Relaxed surfaces of OBa (P63/mmc)

Miller indices refer to the conventional cell with roughly a = 3.8 Å, c = 6.5 Å. A slab's termination, or an adsorbate's site, needn't be the most stable one. Unless it was free, the lattice is the bulk crystal's, which may come from another functional.

A (10-12) slab (14 Ba and 14 O atoms), relaxed in PBEsol:
28
Lattice="3.7465 0 0 0 9.2118 0 0 0 30.3849" pbc="T T F"
Ba 1.873 0.413 8.057
O 0 2.028 8.344
Ba 1.873 4.36 8.635
O 1.873 6.837 8.577
Ba 0 7.295 10.165
O 1.873 0.168 10.548
O 0 4.595 10.452
Ba 0 1.983 10.989
Ba 1.873 5.052 12.515
O 1.873 2.36 12.939
O 0 6.903 12.911
Ba 1.873 8.89 13.258
Ba 0 2.755 14.808
O 0 0.07 15.192
O 1.873 4.675 15.192
Ba 0 6.595 15.577
Ba 1.873 0.46 17.127
O 1.873 6.991 17.446
O 0 2.447 17.474
Ba 1.873 4.299 17.87
Ba 0 7.368 19.396
O 1.873 9.183 19.837
O 0 4.756 19.933
Ba 0 2.056 20.22
O 1.873 2.514 21.808
Ba 1.873 4.991 21.75
O 0 7.323 22.041
Ba 1.873 8.938 22.328

A (10-10) slab (10 Ba and 10 O atoms), relaxed in PBEsol:
20
Lattice="3.7465 0 0 0 6.5382 0 0 0 30.9412" pbc="T T F"
Ba 0 4.904 8.096
O 1.873 3.403 9.039
O 1.873 6.404 9.039
Ba 0 1.635 9.928
Ba 1.873 4.904 11.253
O 0 0.016 12.219
O 0 3.253 12.219
Ba 1.873 1.635 13.274
Ba 0 4.904 14.416
O 1.873 0 15.471
O 1.873 3.269 15.471
Ba 0 1.635 16.525
Ba 1.873 4.904 17.667
O 0 3.285 18.723
O 0 6.522 18.723
Ba 1.873 1.635 19.689
Ba 0 4.904 21.014
O 1.873 0.134 21.902
O 1.873 3.135 21.902
Ba 0 1.635 22.845

A (20-23) slab (32 Ba and 32 O atoms), relaxed in PBEsol:
64
Lattice="7.4929 0 0 1.8732 16.3015 0 0 0 26.2106" pbc="T T F"
O 1.867 16.005 8.427
Ba 5.617 13.257 8.635
Ba 5.625 9.519 8.704
Ba 1.873 9.737 8.691
O 3.888 11.317 8.725
O 7.355 11.326 8.723
Ba 1.871 13.703 8.786
O 1.876 7.292 9.505
Ba 1.813 0.947 9.551
Ba 5.675 0.931 9.557
O 5.622 7.15 9.639
O 3.727 2.812 9.785
Ba 5.615 4.704 9.928
Ba 1.878 4.768 9.909
O 7.496 2.664 9.957
O 3.905 14.158 10.325
O 7.329 14.169 10.319
Ba 3.721 7.795 11.181
Ba 7.522 7.783 11.187
O 1.87 9.876 11.196
O 5.627 9.759 11.301
Ba 3.764 11.686 11.379
Ba 7.475 11.688 11.377
O 3.701 5.234 11.821
O 7.539 5.217 11.862
O 1.872 0.668 12.194
O 5.619 0.673 12.185
Ba 5.619 15.031 12.156
Ba 1.872 15.113 12.205
Ba 3.734 2.666 12.446
Ba 7.502 2.672 12.539
O 1.873 12.504 13.035
O 5.62 12.35 13.175
Ba 5.611 5.88 13.671
Ba 1.886 5.886 13.764
O 3.747 7.884 14.017
O 7.494 7.879 14.025
Ba 5.621 9.741 14.006
Ba 1.874 9.823 14.055
O 5.574 3.336 14.349
O 1.918 3.319 14.39
Ba 3.729 13.168 14.832
Ba 7.511 13.166 14.834
O 1.866 15.095 14.91
Ba 1.899 0.757 15.03
Ba 5.59 0.77 15.024
O 5.623 14.977 15.014
O 3.588 10.696 15.886
O 7.657 10.684 15.892
Ba 3.742 3.784 16.301
Ba 7.497 3.849 16.283
O 5.617 5.889 16.253
O 1.893 5.74 16.425
O 7.491 1.402 16.571
O 3.744 1.261 16.706
Ba 3.807 7.605 16.659
Ba 7.438 7.621 16.654
Ba 5.622 11.151 17.425
O 3.605 13.537 17.485
O 7.631 13.528 17.488
Ba 5.62 15.116 17.52
Ba 1.868 15.334 17.507
Ba 1.876 11.596 17.576
O 5.626 8.849 17.784

A (11-22) slab (28 Ba and 28 O atoms), relaxed in PBEsol:
56
Lattice="7.5356 0 0 0 12.9782 0 0 0 27.1772" pbc="T T F"
Ba 7.117 4.138 7.926
Ba 3.32 12.069 7.997
O 1.283 0.081 8.835
O 5.085 3.115 8.765
O 0.169 6.203 8.887
O 3.918 10.011 8.964
Ba 6.503 1.007 9.514
Ba 2.745 2.229 9.465
Ba 5.987 7.741 9.636
Ba 2.194 8.5 9.679
O 4.059 0.074 10.144
O 0.304 3.168 10.084
O 3.674 6.624 10.525
O 7.399 9.641 10.613
Ba 5.246 4.436 11.031
Ba 1.414 5.396 11.058
Ba 1.399 11.778 11.13
Ba 5.124 10.83 11.153
O 3.003 3.182 11.809
O 6.697 0.008 11.93
O 6.6 6.57 11.945
O 2.764 9.7 12.069
Ba 4.393 1.095 12.737
Ba 0.654 2.133 12.713
Ba 4.233 7.611 12.867
Ba 0.432 8.622 12.916
O 5.833 3.173 13.384
O 1.948 0 13.589
O 1.948 6.489 13.589
O 5.598 9.805 13.793
Ba 3.463 4.356 14.261
Ba 7.198 5.367 14.31
Ba 7.037 11.883 14.44
Ba 3.242 10.845 14.465
O 1.131 3.278 15.108
O 4.83 6.409 15.232
O 4.734 12.971 15.247
O 0.892 9.796 15.369
Ba 2.496 1.2 16.048
Ba 6.307 2.148 16.024
Ba 2.481 7.582 16.119
Ba 6.184 8.542 16.146
O 4.031 3.337 16.564
O 0.221 6.355 16.653
O 7.372 12.904 17.033
O 3.592 9.81 17.093
Ba 1.701 4.478 17.499
Ba 5.444 5.237 17.541
Ba 1.15 10.749 17.712
Ba 4.928 11.972 17.663
O 7.513 2.967 18.213
O 3.726 6.775 18.291
O 2.612 12.897 18.342
O 6.346 9.863 18.412
Ba 0.575 0.91 19.18
Ba 4.314 8.84 19.251

A (20-21) slab (28 Ba and 28 O atoms), relaxed in PBEsol:
56
Lattice="7.4929 0 0 1.8732 13.473 0 0 0 26.8217" pbc="T T F"
Ba 1.877 4.946 8.191
Ba 5.62 4.916 8.158
O 9.339 13.407 8.493
O 3.751 3.193 8.64
O 7.474 3.198 8.896
Ba 1.802 1.374 9.259
Ba 5.674 1.368 9.297
O 3.756 6.106 9.406
O 7.491 6.142 9.444
Ba 5.624 11.201 9.68
Ba 1.874 11.403 9.747
O 3.887 9.546 10.397
O 7.357 9.549 10.437
Ba 1.875 7.773 10.717
Ba 5.617 7.651 10.76
O 3.88 12.646 10.981
O 7.372 12.651 11.028
Ba 3.745 4.198 11.25
Ba 7.496 4.243 11.303
O 1.861 2.328 11.775
O 5.63 2.327 11.877
Ba 3.735 0.508 12.459
Ba 7.5 0.557 12.454
O 1.915 5.567 12.522
O 5.583 5.53 12.65
Ba 3.772 10.538 12.84
Ba 7.471 10.532 12.847
O 1.869 8.744 13.27
O 5.624 8.73 13.552
Ba 3.721 6.937 13.981
Ba 7.515 6.943 13.975
O 1.91 11.945 14.172
O 5.578 11.907 14.3
Ba 5.613 3.445 14.368
Ba 1.885 3.493 14.363
O 7.482 1.675 14.944
O 3.759 1.673 15.047
Ba 7.49 13.232 15.519
Ba 3.747 13.277 15.571
O 3.613 4.829 15.841
O 7.614 4.824 15.793
Ba 5.618 9.702 16.105
Ba 1.876 9.824 16.061
O 3.605 7.929 16.425
O 7.629 7.926 16.384
Ba 5.619 6.072 17.075
Ba 1.869 6.274 17.142
O 7.495 11.333 17.378
O 3.737 11.369 17.416
Ba 7.439 2.633 17.524
Ba 3.818 2.628 17.562
O 5.639 0.804 17.926
O 1.869 0.809 18.182
O 5.646 4.067 18.329
Ba 5.615 12.528 18.63
Ba 1.873 12.558 18.664

A (10-11) slab (20 Ba and 20 O atoms), relaxed in PBEsol:
40
Lattice="7.4929 0 0 1.8732 7.299 0 0 0 30.3318" pbc="T T F"
O 1.887 7.14 8.48
Ba 5.638 4.717 9.122
Ba 1.907 4.92 9.22
O 3.889 2.972 9.376
Ba 1.773 1.175 9.504
Ba 5.641 1.019 9.558
O 7.35 2.897 9.618
O 3.908 5.815 10.712
O 7.392 5.795 10.812
Ba 3.769 3.399 12.032
Ba 7.475 3.43 12.121
O 1.866 1.482 12.174
O 5.613 1.437 12.301
Ba 5.601 6.822 12.463
Ba 1.884 6.871 12.454
O 1.928 4.44 13.674
O 5.572 4.402 13.778
Ba 1.886 1.988 14.923
Ba 5.611 1.958 14.942
O 0.017 0.062 15.081
O 3.73 0.026 15.25
Ba 3.733 5.399 15.409
Ba 7.501 5.429 15.39
O 7.541 2.985 16.553
O 3.691 2.947 16.657
Ba 3.735 0.516 17.878
Ba 7.511 0.565 17.869
O 7.5 5.95 18.031
Ba 5.637 3.957 18.211
O 3.753 5.905 18.158
Ba 1.85 3.988 18.3
O 5.72 1.591 19.52
O 1.711 1.572 19.62
O 5.763 4.49 20.714
Ba 3.847 6.212 20.828
Ba 7.472 6.367 20.774
O 1.731 4.415 20.956
Ba 3.713 2.467 21.112
Ba 7.475 2.67 21.21
O 3.733 0.247 21.852

A (11-20) slab (14 Ba and 14 O atoms), relaxed in PBEsol:
28
Lattice="6.4891 0 0 0 6.5382 0 0 0 27.0394" pbc="T T F"
Ba 5.066 1.635 7.865
Ba 1.424 4.904 7.865
O 3.245 0 8.242
O 3.245 3.269 8.242
O 0 0 9.506
O 0 3.269 9.506
Ba 2.039 1.635 9.805
Ba 4.45 4.904 9.805
Ba 5.339 1.635 11.63
Ba 1.15 4.904 11.63
O 3.245 0 11.734
O 3.245 3.269 11.734
O 0 0 13.52
Ba 2.146 1.635 13.52
O 0 3.269 13.52
Ba 4.343 4.904 13.52
O 3.245 0 15.305
O 3.245 3.269 15.305
Ba 5.339 1.635 15.409
Ba 1.15 4.904 15.409
Ba 2.039 1.635 17.234
Ba 4.45 4.904 17.234
O 0 0 17.534
O 0 3.269 17.534
O 3.245 0 18.798
O 3.245 3.269 18.798
Ba 5.066 1.635 19.174
Ba 1.424 4.904 19.174

A (21-30) slab (18 Ba and 18 O atoms), relaxed in PBEsol with the first 12 atoms held:
36
Lattice="6.5382 0 0 0 9.9122 0 0 0 26.4281" pbc="T T F"
Ba 4.904 0 11.579
O 0 7.788 11.988
O 3.269 7.788 11.988
Ba 1.635 5.664 12.397
Ba 4.904 3.54 12.805
O 0 1.416 13.214
O 3.269 1.416 13.214
Ba 1.635 9.204 13.623
Ba 4.904 7.08 14.032
O 0 4.956 14.44
O 3.269 4.956 14.44
Ba 1.635 2.832 14.849
Ba 4.904 8.956 8.006
Ba 1.635 5.386 8.621
O 0 7.207 8.635
O 3.269 7.207 8.635
Ba 4.904 2.715 9.096
O 3.424 0.766 9.53
O 6.384 0.766 9.53
Ba 1.635 8.724 9.932
Ba 4.904 6.315 10.416
O 0.015 4.186 10.551
O 3.254 4.186 10.551
Ba 1.635 2.155 11.015
Ba 4.904 0.677 15.413
O 3.284 8.558 15.877
O 6.523 8.558 15.877
Ba 1.635 6.43 16.012
Ba 4.904 4.021 16.496
O 0.154 2.066 16.898
O 3.115 2.066 16.898
Ba 1.635 0.117 17.332
O 0 5.538 17.793
O 3.269 5.538 17.793
Ba 4.904 7.359 17.807
Ba 1.635 3.789 18.422
